Relaxed structures: RaCd2Sb2

Hydrostatic pressure was applied to RaCd2Sb2. The atoms and the lattice relaxed at each pressure.

RaCd2Sb2 (P-3m1), relaxed in LDA+SOC (VASP):
{"group": "P-3m1", "cell": {"a": 4.749, "c": 8.107}, "sites": [["Cd", "2d", "1/3", "2/3", 0.3684], ["Ra", "1a", 0, 0, 0], ["Sb", "2d", "1/3", "2/3", 0.7302]]}

RaCd2Sb2 (P-3m1), relaxed in r2SCAN-L (VASP):
{"group": "P-3m1", "cell": {"a": 4.863, "c": 8.328}, "sites": [["Cd", "2d", "1/3", "2/3", 0.3701], ["Ra", "1a", 0, 0, 0], ["Sb", "2d", "1/3", "2/3", 0.7306]]}

RaCd2Sb2 (P-3m1), relaxed in HISS+SOC (our DFT code):
{"group": "P-3m1", "cell": {"a": 4.82, "c": 8.352}, "sites": [["Cd", "2d", "1/3", "2/3", 0.3712], ["Ra", "1a", 0, 0, 0], ["Sb", "2d", "1/3", "2/3", 0.7283]]}

RaCd2Sb2 (P-3m1), at 2 GPa, relaxed in HSE06 (our DFT code):
{"group": "P-3m1", "cell": {"a": 4.776, "c": 8.21}, "sites": [["Cd", "2d", "1/3", "2/3", 0.3709], ["Ra", "1a", 0, 0, 0], ["Sb", "2d", "1/3", "2/3", 0.7315]]}

RaCd2Sb2 (P-3m1), at 2 GPa, relaxed in PBEsol (our DFT code):
{"group": "P-3m1", "cell": {"a": 4.727, "c": 8.069}, "sites": [["Cd", "2d", "1/3", "2/3", 0.3696], ["Ra", "1a", 0, 0, 0], ["Sb", "2d", "1/3", "2/3", 0.7326]]}

RaCd2Sb2 (P-3m1), at 2 GPa, relaxed in r2SCAN (our DFT code):
{"group": "P-3m1", "cell": {"a": 4.781, "c": 8.228}, "sites": [["Cd", "2d", "1/3", "2/3", 0.3706], ["Ra", "1a", 0, 0, 0], ["Sb", "2d", "1/3", "2/3", 0.7303]]}

RaCd2Sb2 (P-3m1), at 2 GPa, relaxed in r2SCAN-L (VASP):
{"group": "P-3m1", "cell": {"a": 4.795, "c": 8.185}, "sites": [["Cd", "2d", "1/3", "2/3", 0.3699], ["Ra", "1a", 0, 0, 0], ["Sb", "2d", "1/3", "2/3", 0.7326]]}

RaCd2Sb2 (P-3m1), at 2 GPa, relaxed in HISS+SOC (our DFT code):
{"group": "P-3m1", "cell": {"a": 4.757, "c": 8.211}, "sites": [["Cd", "2d", "1/3", "2/3", 0.3711], ["Ra", "1a", 0, 0, 0], ["Sb", "2d", "1/3", "2/3", 0.7302]]}

RaCd2Sb2 (P-3m1), at 4 GPa, relaxed in HSE06 (our DFT code):
{"group": "P-3m1", "cell": {"a": 4.719, "c": 8.09}, "sites": [["Cd", "2d", "1/3", "2/3", 0.3709], ["Ra", "1a", 0, 0, 0], ["Sb", "2d", "1/3", "2/3", 0.7333]]}

RaCd2Sb2 (P-3m1), at 4 GPa, relaxed in PBEsol (our DFT code):
{"group": "P-3m1", "cell": {"a": 4.674, "c": 7.953}, "sites": [["Cd", "2d", "1/3", "2/3", 0.3697], ["Ra", "1a", 0, 0, 0], ["Sb", "2d", "1/3", "2/3", 0.7346]]}

RaCd2Sb2 (P-3m1), at 4 GPa, relaxed in r2SCAN (our DFT code):
{"group": "P-3m1", "cell": {"a": 4.724, "c": 8.11}, "sites": [["Cd", "2d", "1/3", "2/3", 0.3707], ["Ra", "1a", 0, 0, 0], ["Sb", "2d", "1/3", "2/3", 0.7321]]}

RaCd2Sb2 (P-3m1), at 4 GPa, relaxed in r2SCAN-L (VASP):
{"group": "P-3m1", "cell": {"a": 4.736, "c": 8.07}, "sites": [["Cd", "2d", "1/3", "2/3", 0.3702], ["Ra", "1a", 0, 0, 0], ["Sb", "2d", "1/3", "2/3", 0.7344]]}

RaCd2Sb2 (P-3m1), at 4 GPa, relaxed in HISS+SOC (our DFT code):
{"group": "P-3m1", "cell": {"a": 4.704, "c": 8.096}, "sites": [["Cd", "2d", "1/3", "2/3", 0.3711], ["Ra", "1a", 0, 0, 0], ["Sb", "2d", "1/3", "2/3", 0.7319]]}

RaCd2Sb2 (P-3m1), at 6 GPa, relaxed in HSE06 (our DFT code):
{"group": "P-3m1", "cell": {"a": 4.671, "c": 7.987}, "sites": [["Cd", "2d", "1/3", "2/3", 0.371], ["Ra", "1a", 0, 0, 0], ["Sb", "2d", "1/3", "2/3", 0.7349]]}

RaCd2Sb2 (P-3m1), at 6 GPa, relaxed in PBEsol (our DFT code):
{"group": "P-3m1", "cell": {"a": 4.629, "c": 7.854}, "sites": [["Cd", "2d", "1/3", "2/3", 0.3697], ["Ra", "1a", 0, 0, 0], ["Sb", "2d", "1/3", "2/3", 0.7362]]}

RaCd2Sb2 (P-3m1), at 6 GPa, relaxed in r2SCAN (our DFT code):
{"group": "P-3m1", "cell": {"a": 4.675, "c": 8.01}, "sites": [["Cd", "2d", "1/3", "2/3", 0.3708], ["Ra", "1a", 0, 0, 0], ["Sb", "2d", "1/3", "2/3", 0.7335]]}

RaCd2Sb2 (P-3m1), at 6 GPa, relaxed in LDA+SOC (VASP):
{"group": "P-3m1", "cell": {"a": 4.595, "c": 7.795}, "sites": [["Cd", "2d", "1/3", "2/3", 0.3689], ["Ra", "1a", 0, 0, 0], ["Sb", "2d", "1/3", "2/3", 0.7359]]}

RaCd2Sb2 (P-3m1), at 6 GPa, relaxed in r2SCAN-L (VASP):
{"group": "P-3m1", "cell": {"a": 4.688, "c": 7.975}, "sites": [["Cd", "2d", "1/3", "2/3", 0.3702], ["Ra", "1a", 0, 0, 0], ["Sb", "2d", "1/3", "2/3", 0.7357]]}

RaCd2Sb2 (P-3m1), at 6 GPa, relaxed in HISS+SOC (our DFT code):
{"group": "P-3m1", "cell": {"a": 4.658, "c": 7.998}, "sites": [["Cd", "2d", "1/3", "2/3", 0.3712], ["Ra", "1a", 0, 0, 0], ["Sb", "2d", "1/3", "2/3", 0.7334]]}
